Relaxed structures from a DFT study of C on Al's site at the intrinsic stacking fault on (111) in AlP (F-43m)

They can include metastable forms, forms that only their symmetry keeps from distorting, and reference structures, such as a clean host or a free molecule. Many lattices were held, and may come from another functional. Learned potentials proposed many of the starting structures, and made any amorphous part.

A periodic cell with the fault and a point defect at one site (95 Al, 1 C and 96 P atoms, charge +1), relaxed in r2SCAN:
192
Lattice="11.6084 -6.7021 0 0 13.4042 0 0 0 25.2968" pbc="T T T"
P 5.806 -3.352 2.367
P 9.668 -3.349 2.354
P 3.87 -0.001 2.355
P 7.74 -0.002 2.367
P 9.672 3.35 2.367
P 1.935 3.351 2.355
P 5.81 3.354 2.354
P 0 6.704 2.367
P 3.869 6.703 2.367
P 7.738 6.7 2.367
P 1.935 10.046 2.355
P -0.001 13.403 2.356
Al 11.603 -4.466 3.135
Al 3.875 2.237 3.135
Al 1.935 12.281 3.136
Al 5.803 -1.117 3.15
Al 9.677 -1.119 3.158
Al 7.737 2.231 3.158
Al 1.935 5.583 3.15
Al 5.801 5.584 3.158
Al 9.675 5.585 3.151
Al -0.001 8.939 3.158
Al 3.87 8.939 3.158
Al 7.742 8.933 3.158
P 11.601 -4.465 5.512
P 5.804 -1.118 5.529
P 9.683 -1.121 5.54
P 3.877 2.238 5.511
P 7.731 2.227 5.54
P 11.606 2.244 5.54
P 1.934 5.585 5.529
P 5.794 5.581 5.54
P 9.673 5.584 5.529
P 3.871 8.946 5.54
P 7.746 8.928 5.54
P 1.934 12.279 5.512
Al 1.935 1.117 6.245
Al 9.686 -5.593 6.328
Al 3.869 -2.22 6.328
Al 7.741 -2.236 6.311
Al 5.791 1.109 6.327
Al 9.673 1.117 6.324
Al 0.012 4.46 6.328
Al 3.856 4.461 6.327
Al 7.736 4.466 6.311
Al 1.934 7.821 6.311
Al 5.804 7.819 6.324
Al 0 11.185 6.328
P 1.934 1.117 8.615
P 9.703 -5.595 8.719
P 3.862 -2.203 8.719
P 7.735 -2.233 8.685
P 5.773 1.107 8.718
P 9.673 1.117 8.704
P 0.023 4.447 8.718
P 3.845 4.447 8.718
P 7.741 4.469 8.686
P 1.934 7.816 8.686
P 5.803 7.819 8.704
P 0.006 11.202 8.719
Al 5.796 -3.341 9.482
Al 9.67 -3.349 9.47
Al 0.067 0.039 9.518
Al 3.802 0.038 9.517
Al 7.725 0 9.482
Al 1.934 3.274 9.517
Al 5.806 3.352 9.469
Al 9.68 3.362 9.482
Al 0.005 6.691 9.482
Al 3.863 6.69 9.482
Al 7.751 6.702 9.482
Al 1.934 10.05 9.47
P 9.641 -3.332 11.844
P 5.835 3.369 11.844
P 1.934 10.017 11.844
P 5.745 -3.3 11.861
P 7.665 0.026 11.86
P 9.732 3.403 11.861
P 0.014 6.626 11.861
P 3.854 6.626 11.861
P 7.812 6.727 11.861
P 0.311 0.181 11.966
P 3.558 0.18 11.965
P 1.934 2.991 11.965
C 1.935 1.117 12.625
Al 9.673 1.118 12.637
Al 5.804 7.819 12.636
Al 9.76 -5.532 12.667
Al 11.605 -2.335 12.666
Al 7.706 -2.215 12.655
Al 5.717 1.169 12.666
Al 3.87 4.366 12.666
Al 7.77 4.486 12.655
Al 1.934 7.782 12.655
Al 0.089 11.22 12.667
Al 3.78 11.219 12.666
P 1.934 1.117 14.633
P 9.669 -5.573 15.021
P 7.736 -2.231 15.023
P 11.596 -2.235 15.02
P 5.809 1.128 15.021
P 9.674 1.118 15.007
P 3.881 4.467 15.02
P 7.742 4.47 15.023
P 1.935 7.816 15.023
P 5.804 7.82 15.007
P 0.007 11.161 15.021
P 3.862 11.161 15.021
Al 0.017 0.01 15.701
Al 3.853 0.01 15.7
Al 1.934 3.332 15.7
Al 9.666 -3.346 15.825
Al 7.745 0.001 15.808
Al 11.606 0.005 15.808
Al 9.671 3.347 15.808
Al 5.811 3.356 15.824
Al 3.873 6.707 15.808
Al 7.734 6.702 15.808
Al 1.935 10.045 15.825
Al 5.807 10.049 15.807
P 0.035 0.02 18.089
P 3.836 0.02 18.088
P 1.935 3.312 18.088
P 9.67 -3.348 18.182
P 7.735 0.008 18.169
P 11.606 -0.007 18.169
P 5.809 3.354 18.181
P 9.683 3.352 18.17
P 3.874 6.695 18.169
P 7.745 6.71 18.17
P 1.936 10.048 18.182
P 5.797 10.055 18.169
Al 1.935 -1.112 18.942
Al 5.781 -1.102 18.925
Al 0.005 2.232 18.942
Al 3.866 2.232 18.941
Al 1.936 5.557 18.924
Al 9.698 5.599 18.925
Al 7.733 -4.463 18.969
Al 9.668 -1.113 18.969
Al 7.746 2.239 18.969
Al 5.812 5.588 18.969
Al 0.002 8.929 18.969
Al 3.87 8.929 18.969
P 7.736 -4.465 21.334
P 1.935 -1.113 21.313
P 5.79 -1.108 21.301
P 9.671 -1.115 21.334
P 0.005 2.232 21.313
P 3.867 2.232 21.312
P 7.743 2.237 21.334
P 1.936 5.568 21.301
P 5.809 5.587 21.334
P 9.69 5.594 21.302
P 0.002 8.932 21.334
P 3.87 8.932 21.334
Al 9.677 -5.582 22.114
Al 3.867 -2.233 22.114
Al 7.727 -2.226 22.112
Al 1.936 1.117 22.115
Al 5.803 1.119 22.114
Al 9.675 1.117 22.13
Al 0 4.465 22.114
Al 3.871 4.465 22.114
Al 7.753 4.476 22.112
Al 1.936 7.804 22.112
Al 5.805 7.819 22.13
Al 0.004 11.171 22.114
P 9.675 -5.585 24.487
P 3.869 -2.235 24.487
P 7.732 -2.23 24.486
P 1.935 1.117 24.486
P 5.805 1.118 24.487
P 9.674 1.117 24.5
P 0 4.467 24.487
P 3.871 4.467 24.487
P 7.747 4.472 24.486
P 1.935 7.81 24.486
P 5.805 7.819 24.5
P 0.001 11.17 24.487
Al 5.803 -3.351 25.287
Al 9.669 -3.348 25.275
Al 0.001 0 25.278
Al 3.87 0 25.278
Al 7.738 0 25.286
Al 1.936 3.351 25.277
Al 5.81 3.354 25.275
Al 9.676 3.352 25.287
Al 0.001 6.7 25.287
Al 3.87 6.7 25.286
Al 7.741 6.703 25.287
Al 1.935 10.047 25.275

A periodic cell with the fault and a point defect at one site (95 Al, 1 C and 96 P atoms, charge +1), relaxed in r2SCAN:
192
Lattice="11.6084 -6.7021 0 0 13.4042 0 0 0 25.2968" pbc="T T T"
Al 5.813 -3.357 0.001
Al 5.795 3.345 0.001
Al 0 6.712 0.001
P 5.825 -3.364 2.385
P 9.673 -3.347 2.369
P 0 0 2.358
P 3.873 -0.003 2.369
P 7.739 0 2.357
P 5.782 3.338 2.385
P 9.669 3.348 2.369
P 1.935 3.355 2.369
P 0 6.727 2.385
P 3.869 6.702 2.357
P 7.734 6.699 2.369
P 1.939 10.05 2.369
Al 1.935 -1.118 3.136
Al 0 2.235 3.137
Al 9.673 5.584 3.136
Al 7.764 -4.483 3.188
Al 5.812 -1.124 3.15
Al 9.675 -1.108 3.15
Al 3.844 2.219 3.189
Al 7.729 2.23 3.15
Al 1.933 5.595 3.15
Al 5.796 5.579 3.15
Al 3.878 8.932 3.15
Al 0 8.965 3.188
P 1.944 -1.123 5.516
P 5.82 -1.129 5.526
P 9.675 -1.098 5.526
P 0 2.245 5.516
P 7.721 2.225 5.527
P 1.933 5.604 5.526
P 5.788 5.573 5.527
P 9.664 5.579 5.516
P 3.887 8.927 5.526
P 7.791 -4.499 5.59
P 3.816 2.203 5.591
P 0 8.997 5.59
Al 3.883 -2.243 6.296
Al 7.759 -2.243 6.319
Al 5.786 1.103 6.32
Al 9.671 1.139 6.32
Al 0 4.484 6.296
Al 3.848 4.459 6.32
Al 7.725 4.46 6.296
Al 1.937 7.841 6.319
Al 5.822 7.805 6.32
Al 9.751 -5.63 6.358
Al 1.856 1.072 6.359
Al 0 11.26 6.358
P 7.799 -2.279 8.69
P 3.897 -2.25 8.665
P 5.736 1.088 8.69
P 9.683 1.191 8.69
P 3.81 4.423 8.69
P 0 4.499 8.665
P 7.712 4.452 8.665
P 5.873 7.79 8.69
P 1.926 7.893 8.69
P 9.982 -5.764 8.801
P 1.627 0.939 8.802
P 0 11.527 8.801
Al 5.836 -3.369 9.475
Al 9.761 -3.401 9.497
Al 3.784 -0.052 9.497
C 0 0 9.464
Al 7.74 0 9.478
Al 1.848 3.302 9.497
Al 5.773 3.333 9.476
Al 9.673 3.451 9.497
Al 0 6.738 9.475
Al 3.869 6.702 9.478
Al 7.825 6.651 9.497
Al 1.936 10.154 9.497
P 0.002 0.001 11.474
P 5.806 -3.352 11.844
P 7.74 0 11.847
P 5.804 3.351 11.844
P 0.001 6.703 11.844
P 3.87 6.702 11.847
P 9.679 -3.341 11.85
P 3.877 -0.009 11.851
P 1.931 3.362 11.851
P 9.664 3.35 11.851
P 7.733 6.693 11.851
P 1.947 10.052 11.85
Al 9.69 -5.594 12.539
Al 1.921 1.109 12.54
Al 0.001 11.188 12.539
Al 7.733 -2.232 12.646
Al 5.811 1.123 12.646
Al 9.677 1.11 12.646
Al 3.878 4.47 12.646
Al 1.933 7.812 12.646
Al 5.8 7.824 12.646
Al 3.877 -2.238 12.654
Al 0.001 4.476 12.654
Al 7.733 4.464 12.654
P 9.704 -5.602 14.935
P 1.907 1.101 14.935
P 0.001 11.204 14.935
P 3.877 -2.237 15.017
P 7.744 -2.237 15.014
P 5.801 1.115 15.015
P 9.675 1.122 15.014
P 0.001 4.475 15.017
P 3.867 4.466 15.015
P 7.734 4.465 15.017
P 1.935 7.824 15.014
P 5.81 7.817 15.014
Al 5.811 -3.354 15.81
Al 9.682 -3.368 15.779
Al 0.001 0 15.795
Al 3.853 0.003 15.779
Al 7.74 0 15.807
Al 1.929 3.335 15.779
Al 5.8 3.348 15.81
Al 9.686 3.365 15.779
Al 0.001 6.708 15.81
Al 3.871 6.703 15.807
Al 7.758 6.705 15.779
Al 1.925 10.068 15.779
P 5.803 -3.35 18.174
P 9.675 -3.362 18.152
P 0.001 0 18.161
P 3.861 0.005 18.152
P 7.74 0 18.173
P 1.935 3.34 18.152
P 5.807 3.352 18.174
P 9.684 3.357 18.152
P 0.001 6.7 18.174
P 3.87 6.702 18.173
P 7.749 6.707 18.152
P 1.926 10.059 18.152
Al 7.741 -4.468 18.959
Al 1.935 -1.117 18.958
Al 5.798 -1.112 18.955
Al 9.674 -1.126 18.955
Al 0.001 2.233 18.958
Al 3.87 2.234 18.959
Al 7.748 2.238 18.955
Al 1.936 5.577 18.955
Al 5.812 5.59 18.955
Al 9.675 5.586 18.958
Al 0.001 8.937 18.959
Al 3.863 8.94 18.955
P 7.739 -4.468 21.329
P 1.936 -1.118 21.332
P 5.8 -1.115 21.329
P 9.674 -1.122 21.329
P 0 2.235 21.332
P 3.87 2.234 21.329
P 7.743 2.236 21.329
P 1.935 5.58 21.329
P 5.809 5.587 21.329
P 9.673 5.585 21.331
P 0 8.936 21.329
P 3.866 8.938 21.329
Al 9.673 -5.585 22.121
Al 3.87 -2.234 22.129
Al 7.737 -2.234 22.119
Al 1.936 1.117 22.122
Al 5.806 1.119 22.119
Al 9.675 1.115 22.119
Al 0 4.468 22.129
Al 3.872 4.468 22.119
Al 7.739 4.468 22.129
Al 1.934 7.817 22.119
Al 5.803 7.821 22.119
Al 0 11.169 22.121
P 9.672 -5.585 24.496
P 3.875 -2.238 24.507
P 7.738 -2.235 24.494
P 1.936 1.117 24.497
P 5.804 1.117 24.494
P 9.674 1.116 24.494
P 0 4.474 24.507
P 3.87 4.467 24.494
P 7.733 4.464 24.507
P 1.934 7.818 24.494
P 5.804 7.819 24.494
P 0 11.168 24.496
Al 9.672 -3.35 25.286
Al 0 0 25.278
Al 3.871 0.001 25.287
Al 7.739 0 25.279
Al 9.673 3.348 25.286
Al 1.936 3.352 25.287
Al 3.869 6.702 25.279
Al 7.737 6.703 25.286
Al 1.935 10.051 25.286

A periodic cell with the fault and a point defect at one site (95 Al, 1 C and 96 P atoms, charge +1), relaxed in r2SCAN:
192
Lattice="11.6084 -6.7021 0 0 13.4042 0 0 0 25.2968" pbc="T T T"
P 9.674 -3.352 2.349
P 5.797 -3.347 2.347
P 3.87 0 2.349
P 1.936 3.35 2.349
P 5.813 3.355 2.347
P 9.675 3.35 2.349
P 0.001 6.692 2.347
P 7.74 6.703 2.349
P 1.935 10.052 2.349
P 0.001 -0.001 2.351
P 7.74 -0.001 2.363
P 3.87 6.702 2.363
Al 7.734 -4.465 3.136
Al 1.936 -1.118 3.141
Al 5.802 -1.117 3.149
Al 9.675 -1.12 3.149
Al 0.001 2.235 3.141
Al 3.876 2.237 3.136
Al 7.741 2.235 3.149
Al 1.935 5.582 3.149
Al 5.807 5.585 3.149
Al 9.673 5.584 3.141
Al 0.001 8.929 3.136
Al 3.868 8.937 3.149
P 7.734 -4.465 5.513
P 1.937 -1.118 5.515
P 5.804 -1.119 5.527
P 9.676 -1.117 5.527
P 0.001 2.235 5.516
P 3.876 2.237 5.512
P 7.739 2.235 5.527
P 1.934 5.585 5.527
P 5.806 5.583 5.527
P 9.673 5.584 5.516
P 0.001 8.929 5.512
P 3.871 8.937 5.527
Al 9.669 -5.583 6.293
Al 3.868 -2.233 6.318
Al 7.742 -2.235 6.315
Al 1.941 1.12 6.293
Al 5.803 1.115 6.315
Al 9.674 1.119 6.315
Al 0.001 4.464 6.318
Al 3.868 4.467 6.315
Al 7.743 4.469 6.318
Al 1.936 7.821 6.315
Al 5.807 7.817 6.315
Al 0.001 11.164 6.293
P 9.669 -5.582 8.669
P 3.866 -2.232 8.701
P 7.747 -2.237 8.696
P 1.941 1.12 8.668
P 5.799 1.112 8.696
P 9.673 1.124 8.696
P 0.001 4.462 8.701
P 3.864 4.465 8.696
P 7.744 4.471 8.701
P 1.937 7.826 8.696
P 5.811 7.814 8.696
P 0.001 11.163 8.668
Al 0.001 0 9.412
Al 5.806 -3.352 9.478
Al 9.677 -3.364 9.496
Al 3.858 0.003 9.495
Al 7.74 0 9.486
Al 1.933 3.338 9.495
Al 5.804 3.35 9.478
Al 9.684 3.36 9.495
Al 0.001 6.703 9.478
Al 3.87 6.702 9.486
Al 7.752 6.706 9.496
Al 1.926 10.062 9.496
P 0.001 0 11.787
P 5.805 -3.351 11.859
P 9.681 -3.384 11.894
P 3.839 0.011 11.893
P 7.74 0 11.874
P 1.929 3.318 11.893
P 5.805 3.351 11.859
P 9.7 3.373 11.893
P 0 6.702 11.859
P 3.87 6.702 11.874
P 7.771 6.713 11.894
P 1.91 10.075 11.893
Al 3.871 -2.235 12.646
Al 0.001 4.469 12.646
Al 7.739 4.467 12.646
Al 9.743 -5.625 12.693
Al 7.746 -2.245 12.651
Al 1.867 1.077 12.692
Al 5.793 1.117 12.651
Al 9.68 1.128 12.651
Al 3.864 4.457 12.651
Al 1.929 7.83 12.651
Al 5.817 7.819 12.651
Al 0.001 11.249 12.692
P 7.794 -2.283 15.029
P 3.896 -2.249 15.023
P 5.735 1.094 15.028
P 9.689 1.19 15.029
P 3.814 4.419 15.028
P 0 4.497 15.023
P 7.714 4.453 15.023
P 5.875 7.796 15.029
P 1.92 7.891 15.029
P 9.984 -5.764 15.14
P 1.625 0.937 15.139
P 0.001 11.529 15.139
Al 5.834 -3.368 15.817
Al 9.753 -3.404 15.831
C 0 0 15.806
Al 3.784 -0.042 15.831
Al 7.74 0 15.8
Al 1.856 3.297 15.831
Al 5.775 3.334 15.817
Al 9.681 3.447 15.831
Al 0 6.736 15.817
Al 3.87 6.702 15.8
Al 7.826 6.66 15.831
Al 1.929 10.148 15.831
P 11.607 -6.701 17.794
P 5.807 -3.353 18.178
P 9.667 -3.349 18.179
P 3.874 0.004 18.178
P 7.739 0 18.163
P 5.801 3.349 18.177
P 9.675 3.345 18.178
P 1.941 3.353 18.178
P 0 6.706 18.177
P 3.869 6.702 18.163
P 7.734 6.707 18.179
P 1.933 10.047 18.178
Al 1.917 -1.107 18.864
Al 0 2.215 18.865
Al 9.69 5.595 18.865
Al 7.736 -4.466 18.976
Al 5.811 -1.12 18.965
Al 9.673 -1.108 18.965
Al 3.872 2.236 18.976
Al 7.732 2.23 18.965
Al 1.935 5.593 18.965
Al 5.797 5.581 18.965
Al 0 8.933 18.976
Al 3.876 8.932 18.965
P 7.737 -4.467 21.336
P 1.9 -1.097 21.251
P 5.801 -1.113 21.327
P 9.671 -1.122 21.327
P 0 2.194 21.252
P 3.871 2.235 21.336
P 7.745 2.234 21.327
P 1.937 5.58 21.327
P 5.807 5.59 21.327
P 9.708 5.605 21.252
P 0 8.934 21.336
P 3.864 8.937 21.327
Al 9.678 -5.588 22.104
Al 3.846 -2.221 22.083
Al 7.734 -2.232 22.125
Al 1.93 1.114 22.104
Al 5.808 1.12 22.125
Al 9.675 1.112 22.125
Al 0 4.442 22.083
Al 3.875 4.47 22.125
Al 7.762 4.481 22.083
Al 1.934 7.814 22.125
Al 5.8 7.823 22.125
Al 0 11.175 22.104
P 9.678 -5.588 24.474
P 3.855 -2.226 24.46
P 7.736 -2.233 24.491
P 1.931 1.115 24.474
P 5.808 1.119 24.491
P 9.675 1.113 24.491
P 0 4.451 24.46
P 3.874 4.469 24.491
P 7.754 4.476 24.46
P 1.935 7.815 24.491
P 5.802 7.821 24.491
P 0 11.174 24.474
Al 9.673 -3.354 25.273
Al 5.792 -3.344 25.27
Al 0 0 25.277
Al 3.868 0.002 25.273
Al 7.739 0 25.288
Al 1.936 3.348 25.273
Al 5.817 3.358 25.27
Al 9.677 3.351 25.273
Al 0 6.687 25.27
Al 3.87 6.702 25.288
Al 7.741 6.704 25.273
Al 1.932 10.054 25.273

A periodic cell with the fault and a point defect at one site (95 Al, 1 C and 96 P atoms, charge +1), relaxed in r2SCAN:
192
Lattice="11.6084 -6.7021 0 0 13.4042 0 0 0 25.2968" pbc="T T T"
Al 9.7 -3.365 0.03
Al 5.778 3.337 0.03
Al 1.935 10.084 0.03
P 5.822 -3.358 2.368
P 9.728 -3.382 2.432
P 3.879 -0.005 2.358
P 7.754 -0.011 2.367
P 5.75 3.321 2.432
P 9.656 3.344 2.367
P 1.935 3.363 2.358
P 0.002 6.722 2.368
P 3.867 6.722 2.367
P 7.724 6.691 2.367
P 11.598 6.697 2.358
P 1.935 10.116 2.432
Al 5.818 -1.124 3.141
Al 1.935 5.601 3.14
Al 9.66 5.578 3.141
Al 9.694 -1.125 3.159
Al 1.935 -1.024 3.201
Al 0.079 2.189 3.201
Al 3.79 2.189 3.201
Al 7.722 2.222 3.159
Al 11.606 2.257 3.159
Al 5.784 5.577 3.159
Al 7.756 8.924 3.159
Al 3.872 8.959 3.159
P 7.805 -4.495 5.529
P 9.73 -1.16 5.529
P 5.827 -1.13 5.511
P 7.673 2.208 5.529
P 5.748 5.542 5.529
P 1.934 5.611 5.511
P 9.651 5.572 5.511
P 0.01 9.007 5.529
P 3.86 9.006 5.529
P 1.935 -0.762 5.646
P 0.307 2.057 5.646
P 3.563 2.057 5.646
Al 9.759 -5.627 6.331
Al 7.768 -2.251 6.309
Al 3.864 -2.139 6.331
C 1.936 1.117 6.314
Al 5.719 1.074 6.331
Al 9.674 1.118 6.31
Al 0.079 4.416 6.331
Al 3.79 4.416 6.331
Al 7.71 4.452 6.309
Al 5.804 7.819 6.31
Al 1.935 7.853 6.309
Al 0.006 11.266 6.331
P 1.935 1.117 8.306
P 7.742 -2.236 8.671
P 11.604 -2.23 8.677
P 5.811 1.118 8.677
P 9.674 1.117 8.673
P 3.874 4.473 8.677
P 7.736 4.466 8.671
P 11.607 4.462 8.677
P 1.935 7.822 8.671
P 5.804 7.819 8.673
P 9.668 7.82 8.677
P 3.871 11.164 8.678
Al 0.016 0.009 9.375
Al 3.855 0.008 9.375
Al 1.935 3.333 9.375
Al 5.814 -3.354 9.475
Al 9.671 -3.35 9.474
Al 7.746 -0.008 9.475
Al 9.664 3.349 9.475
Al 5.807 3.352 9.474
Al 0.003 6.712 9.475
Al 3.867 6.712 9.475
Al 7.732 6.695 9.475
Al 1.935 10.05 9.474
P 5.802 -3.349 11.843
P 9.671 -3.349 11.839
P 0.03 0.017 11.77
P 3.84 0.017 11.769
P 7.736 0.001 11.843
P 1.935 3.316 11.769
P 5.808 3.353 11.839
P 9.677 3.353 11.843
P 0 6.698 11.843
P 3.869 6.698 11.843
P 7.743 6.703 11.843
P 1.935 10.049 11.839
Al 9.691 -5.588 12.614
Al 3.864 -2.218 12.613
Al 7.736 -2.233 12.641
Al 1.935 1.117 12.636
Al 5.787 1.114 12.613
Al 9.674 1.117 12.643
Al 0.011 4.454 12.613
Al 3.858 4.454 12.613
Al 7.742 4.47 12.641
Al 1.935 7.815 12.641
Al 5.804 7.819 12.643
Al 0.006 11.186 12.614
P 9.682 -5.59 14.993
P 3.871 -2.225 14.993
P 7.742 -2.236 15.013
P 1.935 1.117 15.008
P 5.797 1.112 14.993
P 9.674 1.117 15.016
P 0.009 4.465 14.993
P 3.861 4.464 14.993
P 7.737 4.467 15.013
P 1.935 7.823 15.013
P 5.805 7.819 15.016
P 0 11.179 14.993
Al 9.682 -3.355 15.79
Al 5.802 -3.347 15.799
Al 0.001 0 15.804
Al 3.87 0 15.805
Al 7.735 0 15.799
Al 5.798 3.347 15.79
Al 1.935 3.351 15.804
Al 9.677 3.355 15.799
Al 0.002 6.698 15.798
Al 3.868 6.698 15.799
Al 7.744 6.703 15.799
Al 1.935 10.062 15.79
P 9.676 -3.351 18.163
P 5.802 -3.348 18.171
P -0.001 0 18.176
P 3.871 0 18.176
P 7.736 0.001 18.171
P 1.935 3.353 18.176
P 5.803 3.351 18.163
P 9.676 3.354 18.171
P 0.001 6.7 18.171
P 3.869 6.7 18.171
P 7.742 6.704 18.171
P 1.935 10.056 18.163
Al 7.74 -4.465 18.958
Al 1.935 -1.118 18.963
Al 5.806 -1.117 18.971
Al 9.673 -1.118 18.958
Al -0.001 2.235 18.963
Al 3.871 2.236 18.963
Al 7.739 2.237 18.958
Al 1.935 5.588 18.971
Al 5.806 5.584 18.958
Al 9.673 5.585 18.971
Al 0.002 8.936 18.958
Al 3.868 8.936 18.958
P 7.74 -4.466 21.334
P 11.606 -4.466 21.338
P 1.935 -1.118 21.338
P 5.81 -1.119 21.35
P 9.674 -1.117 21.334
P 3.871 2.236 21.338
P 7.738 2.236 21.334
P 1.935 5.593 21.35
P 5.804 5.585 21.334
P 9.668 5.583 21.349
P 0.001 8.937 21.334
P 3.868 8.938 21.334
Al 9.672 -5.583 22.128
Al 3.87 -2.235 22.129
Al 7.749 -2.238 22.139
Al 11.607 -2.232 22.128
Al 1.935 1.118 22.119
Al 5.806 1.119 22.128
Al 9.674 1.118 22.118
Al 3.871 4.47 22.128
Al 7.73 4.464 22.138
Al 1.935 7.831 22.139
Al 5.804 7.82 22.118
Al 0 11.169 22.128
P 3.874 -2.236 24.508
P 7.761 -2.246 24.523
P 1.934 1.118 24.496
P 5.808 1.115 24.508
P 9.674 1.118 24.494
P 0 4.474 24.508
P 3.869 4.474 24.508
P 7.716 4.456 24.522
P 11.604 4.467 24.508
P 1.935 7.846 24.523
P 5.804 7.82 24.494
P 9.669 7.818 24.508
Al 5.814 -3.354 25.288
Al -0.001 0.001 25.274
Al 3.87 0.001 25.275
Al 7.747 -0.005 25.288
Al 9.664 3.348 25.288
Al 1.935 3.353 25.275
Al 0.002 6.714 25.288
Al 3.868 6.713 25.288
Al 7.731 6.697 25.288

A periodic cell with the fault and a point defect at one site (95 Al, 1 C and 96 P atoms, charge +1), relaxed in r2SCAN:
192
Lattice="11.6084 -6.7021 0 0 13.4042 0 0 0 25.2968" pbc="T T T"
P 0.035 0.02 2.274
P 3.836 0.02 2.275
P 1.935 3.312 2.274
P 9.672 -3.35 2.356
P 7.736 0.005 2.351
P 11.607 -0.006 2.351
P 5.806 3.352 2.356
P 9.68 3.352 2.351
P 3.872 6.696 2.35
P 7.743 6.707 2.35
P 1.935 10.051 2.356
P 5.799 10.054 2.351
Al 7.736 -4.464 3.148
Al 1.935 -1.112 3.126
Al 5.782 -1.104 3.108
Al 9.669 -1.116 3.148
Al 0.005 2.232 3.126
Al 3.866 2.232 3.126
Al 7.743 2.238 3.148
Al 1.935 5.558 3.107
Al 5.81 5.587 3.148
Al 9.697 5.599 3.107
Al 0.002 8.931 3.148
Al 3.868 8.931 3.148
P 7.736 -4.466 5.514
P 1.935 -1.113 5.497
P 5.79 -1.109 5.484
P 9.671 -1.116 5.514
P 0.004 2.232 5.496
P 3.866 2.232 5.496
P 7.741 2.236 5.514
P 1.935 5.569 5.484
P 5.807 5.586 5.514
P 9.688 5.593 5.484
P 0.001 8.933 5.514
P 3.869 8.933 5.514
Al 9.676 -5.583 6.296
Al 3.867 -2.233 6.296
Al 7.728 -2.228 6.293
Al 1.935 1.117 6.299
Al 5.802 1.119 6.297
Al 9.674 1.117 6.309
Al 0 4.465 6.296
Al 3.87 4.465 6.296
Al 7.751 4.475 6.293
Al 1.935 7.806 6.293
Al 5.804 7.819 6.309
Al 0.003 11.171 6.296
P 9.674 -5.586 8.669
P 3.869 -2.234 8.669
P 7.734 -2.231 8.666
P 1.935 1.117 8.671
P 5.804 1.117 8.669
P 9.674 1.117 8.68
P 0 4.467 8.669
P 3.869 4.467 8.669
P 7.744 4.471 8.666
P 1.935 7.813 8.666
P 5.804 7.819 8.68
P 0 11.171 8.669
Al 5.804 -3.349 9.471
Al 9.671 -3.35 9.462
Al 0 0 9.468
Al 3.87 0 9.468
Al 7.737 -0.001 9.472
Al 1.935 3.351 9.468
Al 5.807 3.352 9.463
Al 9.674 3.353 9.472
Al 0.002 6.701 9.471
Al 3.868 6.7 9.472
Al 7.741 6.701 9.472
Al 1.935 10.05 9.462
P 9.675 -3.352 11.845
P 3.871 -0.002 11.85
P 1.935 3.353 11.85
P 5.803 3.35 11.846
P 11.607 6.701 11.849
P 1.935 10.054 11.845
P 5.808 -3.349 11.854
P 7.738 -0.005 11.855
P 9.67 3.354 11.855
P 0.004 6.704 11.854
P 3.865 6.703 11.855
P 7.74 6.697 11.855
Al 9.673 -5.584 12.643
Al 11.607 -2.234 12.643
Al 1.935 1.117 12.634
Al 5.805 1.118 12.643
Al 9.674 1.117 12.639
Al 3.871 4.468 12.643
Al 5.804 7.819 12.639
Al 0.001 11.168 12.643
Al 3.869 11.168 12.643
Al 7.747 -2.239 12.656
Al 7.731 4.463 12.657
Al 1.935 7.828 12.656
P 3.874 -2.236 15.029
P 7.761 -2.247 15.046
P 1.935 1.117 15.017
P 5.809 1.114 15.029
P 9.674 1.117 15.021
P 0.001 4.473 15.029
P 3.869 4.473 15.029
P 7.717 4.455 15.047
P 11.604 4.466 15.029
P 1.935 7.844 15.046
P 5.805 7.819 15.021
P 9.67 7.816 15.029
Al 5.814 -3.354 15.81
Al 9.7 -3.366 15.846
Al 0 0 15.794
Al 3.87 0 15.795
Al 7.747 -0.006 15.81
Al 5.778 3.336 15.847
Al 9.665 3.348 15.81
Al 1.935 3.351 15.795
Al 0.002 6.711 15.81
Al 3.868 6.711 15.81
Al 7.732 6.696 15.81
Al 1.935 10.083 15.846
P 5.822 -3.358 18.186
P 9.728 -3.382 18.248
P 3.88 -0.005 18.175
P 7.754 -0.011 18.187
P 5.751 3.32 18.249
P 9.657 3.344 18.187
P 1.936 3.363 18.175
P 0.003 6.721 18.186
P 3.868 6.721 18.187
P 7.725 6.691 18.187
P 11.6 6.697 18.174
P 1.936 10.115 18.248
Al 7.758 -4.48 18.977
Al 5.818 -1.124 18.96
Al 9.694 -1.126 18.977
Al 1.936 -1.026 19.017
Al 0.08 2.189 19.017
Al 3.791 2.189 19.018
Al 7.722 2.222 18.977
Al 1.936 5.601 18.96
Al 5.786 5.576 18.977
Al 9.662 5.578 18.96
Al -0.001 8.958 18.977
Al 3.872 8.958 18.977
P 7.806 -4.494 21.347
P 9.731 -1.161 21.347
P 5.827 -1.129 21.331
P 7.673 2.208 21.347
P 5.749 5.542 21.347
P 1.935 5.611 21.331
P 9.652 5.573 21.331
P 0.011 9.007 21.347
P 3.86 9.007 21.347
P 1.935 -0.762 21.462
P 0.308 2.057 21.461
P 3.563 2.058 21.463
Al 7.769 -2.25 22.129
C 1.935 1.117 22.128
Al 9.674 1.117 22.126
Al 7.711 4.452 22.129
Al 5.805 7.82 22.126
Al 1.936 7.853 22.129
Al 9.76 -5.626 22.15
Al 3.863 -2.138 22.15
Al 5.719 1.076 22.15
Al 0.08 4.415 22.15
Al 3.791 4.416 22.15
Al 0.007 11.265 22.151
P 1.937 1.117 24.116
P 9.669 -5.582 24.498
P 7.742 -2.235 24.492
P 11.604 -2.23 24.497
P 5.811 1.121 24.497
P 9.674 1.117 24.488
P 3.876 4.472 24.497
P 7.737 4.467 24.492
P 1.935 7.822 24.492
P 5.805 7.819 24.488
P 0.001 11.164 24.498
P 3.87 11.164 24.497
Al 0.018 0.01 25.184
Al 3.855 0.009 25.185
Al 1.936 3.332 25.184
Al 5.813 -3.355 25.286
Al 9.671 -3.349 25.292
Al 7.747 -0.005 25.286
Al 9.667 3.347 25.286
Al 5.809 3.354 25.292
Al 0.001 6.711 25.286
Al 3.869 6.711 25.286
Al 7.733 6.698 25.286
Al 1.936 10.049 25.292
